Relaxed crystal structures

LiAgIn2Se4 (I-4), relaxed in r2SCAN+rVV10:
{"group": "I-4", "cell": {"a": 6.036, "c": 11.726}, "sites": [["Li", "2a", 0, 0, 0], ["Ag", "2c", 0, 0.5, 0.25], ["In", "2b", 0, 0, 0.5], ["In", "2d", 0, 0.5, 0.75], ["Se", "8g", 0.2421, 0.2487, 0.8789]]}

CsInSe2 (I4/mcm), relaxed in r2SCAN+rVV10:
{"group": "I4/mcm", "cell": {"a": 8.576, "c": 7.11}, "sites": [["Cs", "4a", 0, 0, 0.25], ["In", "4b", 0, 0.5, 0.25], ["Se", "8h", 0.1596, 0.6596, 0]]}

InGa2Al2As5 (C2), relaxed in r2SCAN+rVV10:
{"group": "I2", "cell": {"a": 9.074, "b": 5.74, "c": 9.058, "beta": 90.17}, "sites": [["In", "2a", 0, 0, 0], ["Al", "4c", 0.4006, -0.0001, 0.1965], ["Ga", "4c", 0.1965, -0.0013, 0.5999], ["As", "4c", 0.2096, 0.266, 0.106], ["As", "4c", 0.6057, 0.2337, 0.291], ["As", "2b", 0, 0.2492, 0.5]]}

In2Al3SbAs4 (C2), relaxed in r2SCAN+rVV10:
{"group": "I2", "cell": {"a": 9.333, "b": 5.918, "c": 9.349, "beta": 90.52}, "sites": [["Al", "2a", 0, 0, 0], ["Al", "4c", 0.3908, 0.0158, 0.213], ["In", "4c", 0.2069, -0.0162, 0.6009], ["As", "4c", 0.1905, 0.2366, 0.1093], ["As", "4c", 0.5856, 0.2511, 0.308], ["Sb", "2b", 0, 0.2829, 0.5]]}
